Relaxed structures from a DFT study of interstitial H in amorphous In-Ga-Zn oxide (In:Ga:Zn = 2:2:1)

They can include metastable forms and reference structures, such as a clean host or a free molecule. Learned potentials proposed many of the starting structures, and made any amorphous part.

A periodic cell (Ga28In28O98Zn14), relaxed in r2SCAN:
168
Lattice="12.8972 0 0 0 12.8972 0 0 0 12.8972" pbc="T T T"
O 9.563 2.381 0.044
O 10.302 4.971 0.167
Zn 1.013 12.349 0.299
Ga 8.155 3.594 0.373
O 9.276 7.885 0.399
O 7.199 10.234 0.52
Ga 11.391 3.501 0.618
O 2.078 0.931 0.727
In 5.68 1.368 0.833
O 11.775 10.506 0.77
Ga 10.657 6.674 0.884
O 5.006 12.247 0.857
O 0.055 4.621 1.048
Ga 10.162 11.371 0.982
Ga 4.309 4.415 1.155
O 12.226 7.514 1.308
Ga 8.242 8.975 1.433
O 1.952 8.564 1.485
O 7.478 0.7 1.647
O 4.294 2.689 1.724
O 5.908 5.328 1.668
O 2.853 5.399 1.683
Zn 0.149 9.387 1.725
In 3.373 11.198 1.68
Zn 6.933 11.779 1.724
O 4.571 9.48 1.936
O 1.304 11.209 1.996
O 10.306 12.888 1.978
O 8.29 3.707 2.216
O 9.35 10.251 2.199
Zn 2.644 1.755 2.348
In 9.196 1.778 2.299
O 11.136 2.845 2.292
Ga 1.281 4.671 2.37
O 10.498 6.233 2.78
In 2.842 7.293 2.822
O 7.218 8.417 2.844
O 1.427 3.038 3.125
Ga 12.085 7.128 3.198
Ga 5.837 9.57 3.283
O 12.785 0.476 3.352
Zn 9.142 5.039 3.384
Ga 6.041 5.64 3.438
O 0.886 6.157 3.436
O 12.171 9.063 3.447
O 6.417 11.311 3.541
O 3.047 12.772 3.471
Ga 1.252 12.222 3.564
Ga 11.074 12.819 3.631
Zn 10.316 9.756 3.788
O 4.486 6.545 3.88
In 12.425 2.542 3.972
O 7.323 1.4 4.336
O 7.558 6.131 4.322
O 10.393 1.49 4.383
O 2.376 8.541 4.403
O 5.741 4.193 4.601
O 10.553 11.472 4.69
O 9.724 8.305 4.864
Zn 7.364 12.338 4.911
Ga 5.901 2.389 4.98
O 5.679 8.921 5.03
In 7.712 8.171 5.086
In 0.47 9.243 5.131
O 1.007 11.27 5.084
O 9.044 4.116 5.205
O 11.955 4.315 5.221
O 12.444 7.284 5.325
O 4.209 1.831 5.422
O 2.434 4.48 5.43
In 3.926 12.652 5.493
In 0.683 5.551 5.57
O 0.599 2.041 5.739
In 8.866 2.034 5.697
In 3.997 5.699 5.75
Ga 3.38 8.968 5.874
Zn 2.411 2.588 5.997
O 4.048 10.64 5.998
In 7.248 4.951 6.184
O 7.826 10.186 6.172
Ga 10.514 4.455 6.317
Ga 5.92 10.369 6.331
O 5.942 12.332 6.347
O 8.68 0.124 6.532
In 10.861 7.933 6.524
O 6.789 2.637 6.686
O 11.846 9.923 6.699
In 10.484 11.85 6.712
O 3.879 7.5 6.845
O 1.72 9.292 6.902
O 7.457 7.054 7.001
O 2.554 0.026 7.087
In 0.982 11.562 7.132
Zn 12.31 1.947 7.205
O 5.366 5.179 7.197
O 10.275 2.829 7.303
O 10.42 6 7.26
O 1.401 6.072 7.516
O 12.186 12.891 7.585
Zn 5.623 7.436 7.786
In 7.107 0.395 7.962
O 3.005 2.946 8.043
In 5.13 3.263 7.983
O 5.948 9.476 8.005
O 8.226 4.705 8.057
Ga 1.573 7.849 8.068
O 9.655 8.331 8.223
Ga 8.842 6.53 8.26
In 8.211 9.937 8.303
O 9.972 11.115 8.55
O 5.31 1.234 8.773
O 0.023 2.853 8.79
Ga 9.089 3.267 8.774
In 1.581 4.389 8.811
O 12.726 8.004 8.773
In 11.578 9.795 8.836
In 3.26 0.756 8.892
O 0.543 11.063 9.161
O 7.143 11.602 9.211
O 8.083 1.854 9.355
O 2.637 8.512 9.443
Zn 5.326 10.691 9.358
O 5.508 7.319 9.747
In 12.714 0.223 9.823
O 3.178 5.633 9.83
O 3.707 11.681 9.778
O 5.46 3.679 9.993
O 8.423 6.579 10.104
O 1.743 0.895 10.249
O 11.009 1.381 10.178
Ga 11.798 3.226 10.248
O 10.081 4.051 10.16
O 0.06 4.996 10.207
Ga 3.753 7.344 10.348
In 2.155 10.4 10.437
O 8.05 9.268 10.499
In 12.636 7.117 10.625
In 6.297 1.896 10.709
Ga 7.036 7.708 10.655
O 11.154 9.478 10.817
Ga 4.078 4.417 10.875
Ga 9.53 5.457 11.306
O 10.784 6.841 11.414
Zn 9.65 8.465 11.42
O 5.505 10.61 11.387
In 7.594 11.168 11.449
In 9.447 0.885 11.461
O 7.413 0.356 11.574
O 2.665 3.493 11.61
O 4.52 0.994 11.651
O 0.831 9.261 11.668
O 12.779 12.109 11.679
Ga 4.374 12.043 11.827
Zn 2.546 1.58 11.907
O 1.326 6.627 11.883
Ga 12.223 10.393 11.924
O 12.377 3.002 11.994
O 3.711 8.246 11.975
In 0.979 4.58 12.114
O 9.584 11.745 12.17
O 7.894 5.12 12.251
O 4.706 5.222 12.39
O 6.517 7.66 12.433
O 2.788 11.232 12.397
O 6.561 2.875 12.628
Ga 1.995 8.122 12.649
Ga 6.365 5.912 12.855
Zn 5.314 9.213 12.888

A periodic cell (Ga28HIn28O98Zn14, charge +1), relaxed in r2SCAN:
169
Lattice="12.8972 0 0 0 12.8972 0 0 0 12.8972" pbc="T T T"
O 9.637 2.374 0.074
O 10.29 4.969 0.176
Zn 0.968 12.431 0.347
Ga 8.175 3.526 0.387
Ga 11.345 3.465 0.502
O 9.285 7.89 0.473
O 7.154 10.193 0.551
O 1.953 1.07 0.733
In 5.465 1.333 0.79
O 11.771 10.64 0.82
Ga 10.694 6.669 0.871
O 4.796 12.107 0.909
O 0.041 4.666 0.977
Ga 10.12 11.466 1.026
Ga 4.277 4.462 1.16
O 12.217 7.564 1.353
O 1.968 8.715 1.456
Ga 8.261 9.005 1.492
In 3.217 10.753 1.508
O 7.205 0.631 1.641
O 2.836 5.498 1.647
O 4.208 2.737 1.707
O 5.891 5.338 1.676
Zn 0.081 9.443 1.748
Zn 6.678 11.709 1.738
O 10.144 0.121 2.023
O 4.575 9.226 1.999
O 1.313 11.3 2.064
O 8.311 3.672 2.24
O 9.355 10.304 2.225
Ga 1.249 4.754 2.32
Zn 2.592 1.788 2.401
O 11.238 3.217 2.383
In 8.758 1.653 2.547
H 11.104 4.162 2.611
O 10.594 6.072 2.784
In 2.924 7.37 2.793
O 7.262 8.438 2.914
O 1.402 3.147 3.128
Ga 12.081 7.152 3.24
O 12.738 0.532 3.301
Ga 5.826 9.521 3.344
Zn 9.058 5.093 3.44
O 0.899 6.214 3.43
Ga 6.028 5.594 3.46
O 12.151 9.095 3.474
Ga 11.028 0.008 3.626
O 6.373 11.268 3.604
Ga 1.27 12.336 3.62
O 2.935 0.213 3.699
Zn 10.309 9.81 3.826
O 4.47 6.478 3.92
In 12.521 2.545 4.075
O 7.442 1.347 4.343
O 10.388 1.607 4.342
O 7.55 6.14 4.323
O 2.406 8.597 4.379
O 5.877 4.113 4.579
O 10.483 11.558 4.684
O 9.738 8.302 4.85
Ga 6.003 2.342 5.026
Zn 7.481 12.176 5.001
In 7.723 8.177 5.112
O 5.66 8.884 5.093
In 0.485 9.278 5.128
O 0.938 11.321 5.091
O 9.067 4.135 5.241
O 11.998 4.301 5.282
O 12.452 7.304 5.324
O 2.433 4.464 5.484
In 0.71 5.58 5.562
In 3.944 12.722 5.551
O 4.344 1.905 5.686
O 0.662 1.967 5.79
In 8.941 2.041 5.794
In 3.959 5.725 5.816
Ga 3.392 8.992 5.879
O 4.044 10.676 5.985
Zn 2.446 2.588 6.086
O 7.821 10.235 6.142
In 7.261 4.95 6.201
Ga 5.898 10.392 6.338
Ga 10.537 4.482 6.35
O 5.973 12.352 6.358
In 10.869 7.957 6.528
O 8.724 0.118 6.574
O 6.909 2.572 6.719
O 11.828 9.94 6.702
In 10.523 11.849 6.733
O 3.875 7.53 6.881
O 1.721 9.307 6.897
O 7.451 7.059 7.01
O 2.57 0.03 7.143
In 0.987 11.595 7.138
Zn 12.342 1.96 7.24
O 5.37 5.115 7.171
O 10.31 2.858 7.349
O 10.436 6.033 7.277
O 1.414 6.097 7.517
O 12.19 0.014 7.601
Zn 5.633 7.488 7.788
In 5.127 3.19 7.936
In 7.129 0.407 7.988
O 5.966 9.51 8.01
O 3 2.945 8.099
O 8.243 4.723 8.069
Ga 1.563 7.87 8.075
O 9.633 8.356 8.214
Ga 8.85 6.546 8.268
In 8.209 9.969 8.319
O 9.971 11.132 8.57
O 5.32 1.21 8.814
O 0.05 2.882 8.798
Ga 9.088 3.286 8.807
In 1.596 4.418 8.835
O 12.71 8.021 8.783
In 3.262 0.761 8.942
In 11.555 9.8 8.861
O 0.506 11.069 9.153
O 7.145 11.611 9.235
O 8.106 1.864 9.396
Zn 5.327 10.71 9.381
O 2.616 8.531 9.461
O 5.509 7.357 9.744
In 12.694 0.227 9.837
O 3.194 5.673 9.82
O 3.696 11.675 9.819
O 5.476 3.665 9.956
O 8.446 6.588 10.117
O 11.001 1.405 10.16
Ga 11.805 3.245 10.226
O 10.093 4.074 10.177
O 0.042 5.027 10.209
O 1.726 0.863 10.268
Ga 3.756 7.373 10.355
In 2.091 10.406 10.411
O 8.047 9.277 10.532
In 12.619 7.146 10.644
Ga 7.048 7.706 10.65
In 6.297 1.902 10.734
Ga 4.098 4.425 10.823
O 11.111 9.513 10.852
Ga 9.525 5.467 11.322
In 9.445 0.9 11.445
O 5.494 10.599 11.412
O 2.637 3.495 11.459
O 10.785 6.862 11.496
Zn 9.632 8.486 11.489
In 7.581 11.177 11.478
O 7.421 0.359 11.576
O 4.49 0.96 11.706
O 0.759 9.253 11.667
O 12.762 12.136 11.697
Ga 4.304 11.992 11.843
Zn 2.473 1.614 11.909
O 1.321 6.643 11.888
O 12.405 2.971 11.964
O 3.704 8.251 12.003
Ga 12.177 10.436 11.958
In 0.999 4.585 12.083
O 7.901 5.048 12.247
O 9.571 11.767 12.199
O 4.711 5.185 12.372
O 6.541 7.595 12.421
O 2.679 11.193 12.354
Ga 1.961 8.146 12.629
O 6.561 2.819 12.677
Ga 6.379 5.849 12.845
Zn 5.38 9.139 12.863

A periodic cell (Ga28HIn28O98Zn14, charge +1), relaxed in HSE06:
169
Lattice="12.8972 0 0 0 12.8972 0 0 0 12.8972" pbc="T T T"
O 9.669 2.402 0.049
O 10.356 5.021 0.137
Ga 8.178 3.497 0.374
Zn 0.961 12.426 0.38
Ga 11.361 3.494 0.502
O 9.301 7.898 0.458
O 7.194 10.218 0.54
O 1.964 1.057 0.734
In 5.462 1.349 0.772
O 11.816 10.675 0.827
Ga 10.665 6.678 0.927
O 4.794 12.137 0.909
O 0.076 4.643 0.972
Ga 10.148 11.466 1.042
Ga 4.276 4.465 1.151
O 12.194 7.561 1.382
O 1.978 8.686 1.467
Ga 8.281 9.02 1.479
In 3.23 10.772 1.507
O 7.194 0.655 1.622
O 4.217 2.739 1.692
O 5.888 5.334 1.683
O 2.835 5.482 1.667
Zn 6.667 11.729 1.725
Zn 0.083 9.43 1.761
O 10.12 0.117 2.047
O 4.609 9.291 1.968
O 1.34 11.292 2.087
O 8.335 3.645 2.22
O 9.403 10.283 2.219
Ga 1.251 4.729 2.329
Zn 2.603 1.778 2.401
O 11.272 3.237 2.386
In 8.726 1.637 2.575
H 11.121 4.172 2.625
O 10.575 6.075 2.806
In 2.853 7.33 2.824
O 7.28 8.444 2.89
O 1.408 3.133 3.145
O 12.731 0.523 3.327
Ga 12.071 7.149 3.263
Ga 5.853 9.53 3.324
Zn 9.032 5.074 3.442
O 0.879 6.188 3.44
Ga 5.998 5.599 3.463
O 12.157 9.088 3.493
Ga 11.016 0.024 3.641
O 6.412 11.266 3.589
Ga 1.263 12.324 3.642
O 2.921 0.201 3.72
Zn 10.318 9.82 3.849
O 4.437 6.471 3.92
In 12.527 2.543 4.081
O 7.429 1.351 4.349
O 10.364 1.62 4.339
O 7.527 6.138 4.315
O 2.367 8.563 4.403
O 5.875 4.109 4.565
O 10.507 11.57 4.707
O 9.723 8.313 4.863
Ga 5.987 2.347 5.027
Zn 7.475 12.172 5.011
In 7.719 8.166 5.099
O 5.694 8.884 5.064
O 0.928 11.309 5.112
O 9.049 4.134 5.245
In 0.463 9.274 5.154
O 11.993 4.291 5.301
O 12.429 7.298 5.331
O 2.413 4.498 5.51
In 0.683 5.583 5.58
In 3.939 12.713 5.555
O 4.328 1.888 5.655
O 0.66 1.971 5.792
In 8.921 2.046 5.797
In 3.951 5.735 5.82
Ga 3.361 8.994 5.884
O 4.053 10.659 5.92
Zn 2.449 2.607 6.067
O 7.817 10.237 6.146
In 7.241 4.947 6.191
Ga 10.517 4.481 6.349
Ga 5.897 10.38 6.318
O 5.96 12.341 6.357
In 10.842 7.957 6.534
O 8.722 0.127 6.575
O 6.886 2.576 6.706
O 11.819 9.914 6.716
In 10.519 11.857 6.743
O 3.886 7.536 6.86
O 1.713 9.306 6.908
O 7.431 7.048 6.989
O 5.352 5.084 7.146
In 0.981 11.604 7.146
Zn 12.343 1.956 7.244
O 2.587 12.887 7.158
O 10.292 2.858 7.337
O 10.418 6.037 7.265
O 1.392 6.111 7.529
O 12.189 0.005 7.61
Zn 5.633 7.518 7.783
In 5.124 3.186 7.946
In 7.123 0.398 7.98
O 8.242 4.72 8.037
O 5.957 9.526 7.997
O 3 2.951 8.093
Ga 1.542 7.879 8.091
O 9.599 8.346 8.205
Ga 8.825 6.543 8.257
In 8.204 9.97 8.305
O 9.971 11.108 8.547
O 5.312 1.2 8.799
O 0.038 2.905 8.785
Ga 9.075 3.291 8.793
In 1.598 4.418 8.811
O 12.707 8.035 8.81
In 3.272 0.743 8.939
In 11.562 9.807 8.871
O 0.519 11.074 9.156
O 7.154 11.608 9.222
O 8.068 1.88 9.338
Zn 5.34 10.716 9.39
O 2.608 8.524 9.466
O 5.497 7.383 9.738
In 12.715 0.225 9.85
O 3.184 5.657 9.85
O 3.693 11.664 9.83
O 5.455 3.635 9.96
O 8.386 6.549 10.095
O 1.735 0.897 10.246
O 11.02 1.386 10.175
Ga 11.801 3.237 10.222
O 10.088 4.064 10.165
O 0.076 5.013 10.203
Ga 3.752 7.366 10.353
In 2.098 10.398 10.419
O 8.042 9.275 10.527
In 12.613 7.091 10.623
Ga 7.041 7.706 10.645
In 6.319 1.885 10.714
Ga 4.104 4.415 10.843
O 11.101 9.589 10.855
Ga 9.523 5.474 11.303
O 10.748 6.885 11.358
O 5.517 10.615 11.421
O 7.482 0.36 11.523
In 9.496 0.888 11.486
Zn 9.649 8.507 11.465
In 7.604 11.181 11.473
O 2.672 3.505 11.556
O 4.516 0.95 11.694
O 0.775 9.277 11.682
O 12.787 12.148 11.699
Ga 4.314 11.991 11.849
Zn 2.483 1.608 11.91
O 1.276 6.651 11.909
O 12.405 2.992 11.955
O 3.694 8.238 11.996
Ga 12.2 10.451 11.962
In 1.011 4.585 12.077
O 9.586 11.778 12.227
O 7.932 5.055 12.293
O 4.742 5.181 12.375
O 6.54 7.591 12.415
O 2.703 11.181 12.359
O 6.582 2.798 12.644
Ga 1.959 8.146 12.629
Ga 6.399 5.852 12.863
Zn 5.39 9.142 12.866

A periodic cell (Ga28HIn28O98Zn14, charge +1), relaxed in r2SCAN:
169
Lattice="12.8972 0 0 0 12.8972 0 0 0 12.8972" pbc="T T T"
O 9.498 2.317 0.118
O 10.233 4.958 0.254
Ga 8.085 3.545 0.354
Zn 0.911 12.426 0.384
O 9.235 7.893 0.461
O 7.104 10.176 0.566
O 1.953 1.04 0.734
Ga 11.312 3.469 0.695
In 5.375 1.33 0.755
O 11.791 10.677 0.824
Ga 10.636 6.688 0.91
O 4.739 12.08 0.886
Ga 4.256 4.476 1.135
O 12.893 4.625 1.092
Ga 10.129 11.474 1.065
O 12.19 7.563 1.343
O 1.965 8.701 1.453
Ga 8.238 9.011 1.503
In 3.191 10.709 1.473
O 7.089 0.603 1.607
O 5.904 5.331 1.609
O 4.173 2.759 1.699
O 2.848 5.531 1.682
Zn 0.071 9.431 1.744
Zn 6.591 11.688 1.735
O 4.551 9.181 2.031
O 10.112 0.086 2.147
O 1.317 11.273 2.07
O 8.222 3.654 2.21
O 9.367 10.277 2.218
In 8.722 1.618 2.303
Zn 2.565 1.791 2.399
Ga 1.266 4.79 2.375
O 11.008 2.993 2.483
O 10.474 6.225 2.841
In 3.037 7.416 2.781
O 7.272 8.47 2.959
O 1.417 3.163 3.138
O 12.778 0.517 3.231
Zn 9.816 4.429 3.179
Ga 12.074 7.154 3.235
Ga 6.14 5.538 3.374
O 0.886 6.25 3.447
Ga 5.811 9.521 3.362
O 12.157 9.09 3.476
O 6.347 11.272 3.612
Ga 1.288 12.328 3.614
Ga 11.086 0.027 3.71
O 2.943 0.229 3.698
H 8.463 6.347 3.799
Zn 10.317 9.803 3.828
O 4.621 6.482 3.877
In 12.523 2.557 4.054
O 7.567 1.349 4.286
O 7.621 6.252 4.287
O 2.45 8.568 4.399
O 6.066 4.125 4.545
O 10.49 11.529 4.691
O 10.778 1.461 4.835
O 9.711 8.33 4.886
Ga 6.107 2.335 4.993
Zn 7.504 12.2 4.982
O 5.637 8.932 5.127
In 0.506 9.271 5.12
O 0.957 11.314 5.089
O 9.153 4.123 5.162
In 7.711 8.327 5.213
O 12.014 4.353 5.263
O 2.497 4.546 5.415
O 12.464 7.328 5.353
In 3.943 12.775 5.544
O 4.414 1.966 5.639
In 0.737 5.605 5.563
In 9.028 2.032 5.775
O 0.729 2.058 5.78
In 4.032 5.782 5.766
Ga 3.405 9.012 5.911
Zn 2.497 2.675 6.036
O 4.015 10.716 6.031
In 7.346 4.912 6.189
O 7.798 10.31 6.162
O 5.969 12.406 6.324
Ga 10.568 4.502 6.353
Ga 5.868 10.462 6.363
In 10.883 7.982 6.539
O 8.723 0.125 6.584
O 6.973 2.572 6.696
O 11.852 9.957 6.717
In 10.558 11.909 6.722
O 3.897 7.535 6.889
O 1.722 9.289 6.906
O 7.446 7.049 6.976
O 2.573 0.044 7.135
O 5.42 5.094 7.104
In 1.008 11.584 7.139
Zn 12.379 1.973 7.198
O 10.419 6.058 7.272
O 10.308 2.913 7.384
O 1.38 6.079 7.54
O 12.234 0.033 7.612
Zn 5.649 7.51 7.784
In 5.118 3.201 7.897
In 7.14 0.445 7.972
O 5.975 9.532 8.011
O 2.99 2.964 8.077
O 8.237 4.751 8.085
Ga 1.529 7.853 8.085
O 9.603 8.392 8.195
Ga 8.848 6.575 8.266
In 8.224 10.036 8.342
O 9.996 11.176 8.562
O 5.311 1.227 8.778
O 0.019 2.852 8.834
Ga 9.086 3.309 8.815
O 12.684 8.015 8.807
In 3.251 0.777 8.932
In 1.553 4.396 8.854
In 11.556 9.819 8.866
O 0.51 11.059 9.151
O 7.131 11.651 9.23
O 8.095 1.89 9.41
Zn 5.323 10.734 9.376
O 2.598 8.51 9.463
O 5.506 7.356 9.732
In 12.686 0.233 9.822
O 3.161 5.668 9.812
O 3.677 11.675 9.808
O 5.415 3.663 9.939
O 8.469 6.631 10.12
O 10.985 1.395 10.188
O 10.071 4.07 10.212
O 0.01 4.999 10.247
O 1.714 0.877 10.256
Ga 11.773 3.223 10.279
Ga 3.75 7.356 10.345
In 2.072 10.38 10.405
O 8.037 9.311 10.534
Ga 7.048 7.733 10.626
In 6.261 1.909 10.713
In 12.609 7.125 10.667
Ga 4.035 4.407 10.818
O 11.073 9.541 10.854
Ga 9.526 5.463 11.349
In 9.4 0.908 11.427
O 5.477 10.596 11.401
O 2.58 3.501 11.506
O 10.78 6.849 11.538
Zn 9.62 8.479 11.487
In 7.556 11.188 11.511
O 7.376 0.363 11.562
O 4.448 0.947 11.677
O 0.727 9.21 11.662
O 12.769 12.126 11.681
Ga 4.261 11.978 11.814
Zn 2.431 1.603 11.907
O 1.287 6.595 11.936
O 3.684 8.229 11.999
Ga 12.17 10.432 11.956
O 12.293 2.991 12.059
In 0.91 4.55 12.152
O 7.863 5.037 12.178
O 4.661 5.207 12.345
O 2.652 11.155 12.329
O 9.529 11.801 12.26
O 6.525 7.599 12.39
Ga 1.94 8.112 12.633
O 6.469 2.836 12.654
Ga 6.345 5.85 12.769
Zn 5.359 9.127 12.832

A periodic cell (Ga28HIn28O98Zn14, charge +1), relaxed in HSE06:
169
Lattice="12.8972 0 0 0 12.8972 0 0 0 12.8972" pbc="T T T"
O 9.512 2.304 0.117
O 10.28 4.986 0.231
Ga 8.101 3.514 0.339
O 9.231 7.9 0.451
Zn 0.844 12.442 0.452
O 7.106 10.178 0.562
O 1.947 1.024 0.734
In 5.352 1.347 0.733
Ga 11.362 3.511 0.701
O 11.829 10.727 0.831
Ga 10.6 6.696 0.942
O 4.712 12.081 0.887
Ga 4.253 4.494 1.15
O 0.059 4.627 1.065
Ga 10.146 11.481 1.082
O 12.153 7.569 1.353
O 1.964 8.692 1.447
Ga 8.244 9.024 1.499
In 3.179 10.707 1.457
O 7.042 0.602 1.588
O 5.912 5.327 1.621
O 4.168 2.767 1.68
O 2.868 5.562 1.728
Zn 6.542 11.687 1.727
Zn 0.061 9.42 1.752
O 4.531 9.191 2.063
O 1.331 11.268 2.094
O 10.083 0.09 2.173
O 8.252 3.613 2.192
O 9.404 10.259 2.209
In 8.662 1.582 2.303
Zn 2.559 1.79 2.395
Ga 1.277 4.805 2.386
O 11.085 3.043 2.481
In 3.085 7.459 2.776
O 10.447 6.226 2.854
O 7.281 8.475 2.947
O 1.431 3.176 3.144
O 12.778 0.51 3.238
Zn 9.827 4.4 3.184
Ga 12.055 7.149 3.238
Ga 6.141 5.542 3.384
Ga 5.825 9.517 3.365
O 0.817 6.219 3.47
O 12.161 9.075 3.49
O 6.363 11.261 3.604
Ga 1.283 12.319 3.638
Ga 11.081 0.056 3.719
O 2.926 0.229 3.72
H 8.464 6.338 3.799
Zn 10.329 9.819 3.846
O 4.625 6.478 3.888
In 12.544 2.566 4.059
O 7.564 1.343 4.285
O 7.624 6.256 4.284
O 2.427 8.516 4.422
O 6.099 4.11 4.525
O 10.528 11.547 4.707
O 10.771 1.497 4.817
O 9.707 8.352 4.904
Ga 6.105 2.331 4.996
Zn 7.494 12.201 4.987
O 5.67 8.921 5.121
In 0.495 9.258 5.136
O 0.951 11.293 5.103
O 9.151 4.121 5.168
In 7.717 8.321 5.215
O 12.029 4.329 5.325
O 2.479 4.585 5.444
O 12.451 7.34 5.391
In 3.936 12.769 5.546
O 4.41 1.95 5.61
In 0.714 5.622 5.577
O 0.749 2.033 5.765
In 9.026 2.035 5.774
In 4.024 5.799 5.769
Ga 3.379 9.014 5.917
Zn 2.507 2.7 6.005
O 4.027 10.701 5.96
In 7.336 4.902 6.181
O 7.797 10.309 6.162
Ga 5.869 10.455 6.343
O 5.959 12.399 6.322
Ga 10.556 4.499 6.368
O 8.727 0.133 6.58
In 10.863 7.988 6.552
O 6.964 2.559 6.689
O 11.85 9.948 6.738
In 10.555 11.913 6.731
O 3.908 7.543 6.877
O 1.717 9.288 6.916
O 7.427 7.038 6.961
O 5.405 5.052 7.066
In 0.992 11.585 7.141
O 2.588 12.89 7.148
Zn 12.408 1.967 7.191
O 10.397 6.064 7.266
O 10.284 2.912 7.383
O 12.233 0.027 7.62
O 1.366 6.094 7.554
Zn 5.651 7.55 7.777
In 5.112 3.196 7.909
In 7.138 0.448 7.96
O 5.968 9.555 7.998
O 2.989 2.968 8.068
O 8.228 4.749 8.063
Ga 1.506 7.864 8.099
O 9.569 8.389 8.188
Ga 8.825 6.572 8.254
In 8.218 10.043 8.329
O 9.993 11.159 8.544
O 5.302 1.22 8.768
O 0.009 2.877 8.817
Ga 9.07 3.312 8.805
In 1.557 4.399 8.827
O 12.676 8.03 8.836
In 3.253 0.764 8.921
In 11.558 9.829 8.879
O 0.515 11.064 9.154
O 7.14 11.656 9.209
O 8.064 1.903 9.373
Zn 5.335 10.756 9.374
O 2.587 8.502 9.471
O 5.496 7.38 9.724
In 12.699 0.23 9.831
O 3.158 5.649 9.841
O 3.671 11.671 9.815
O 5.399 3.633 9.944
O 8.431 6.604 10.102
O 1.716 0.905 10.229
O 11.001 1.38 10.206
O 10.068 4.064 10.201
O 0.038 4.992 10.236
Ga 11.771 3.218 10.271
Ga 3.746 7.346 10.34
In 2.075 10.375 10.401
O 8.027 9.31 10.533
Ga 7.045 7.727 10.619
In 6.279 1.89 10.699
In 12.604 7.084 10.653
Ga 4.042 4.392 10.84
O 11.056 9.612 10.861
Ga 9.528 5.465 11.334
O 5.496 10.611 11.398
O 7.422 0.355 11.515
In 9.436 0.895 11.457
O 10.756 6.868 11.456
Zn 9.631 8.498 11.472
In 7.569 11.187 11.508
O 2.611 3.496 11.573
O 4.464 0.931 11.675
O 0.728 9.229 11.665
O 12.785 12.144 11.687
Ga 4.261 11.968 11.814
Zn 2.425 1.587 11.904
O 1.261 6.608 11.939
O 12.298 3.015 12.047
O 3.681 8.21 11.997
Ga 12.188 10.451 11.958
In 0.934 4.552 12.127
O 7.89 5.034 12.209
O 2.676 11.115 12.317
O 9.528 11.807 12.291
O 4.684 5.193 12.358
O 6.521 7.581 12.378
O 6.492 2.81 12.629
Ga 1.934 8.12 12.621
Ga 6.364 5.838 12.785
Zn 5.369 9.121 12.797
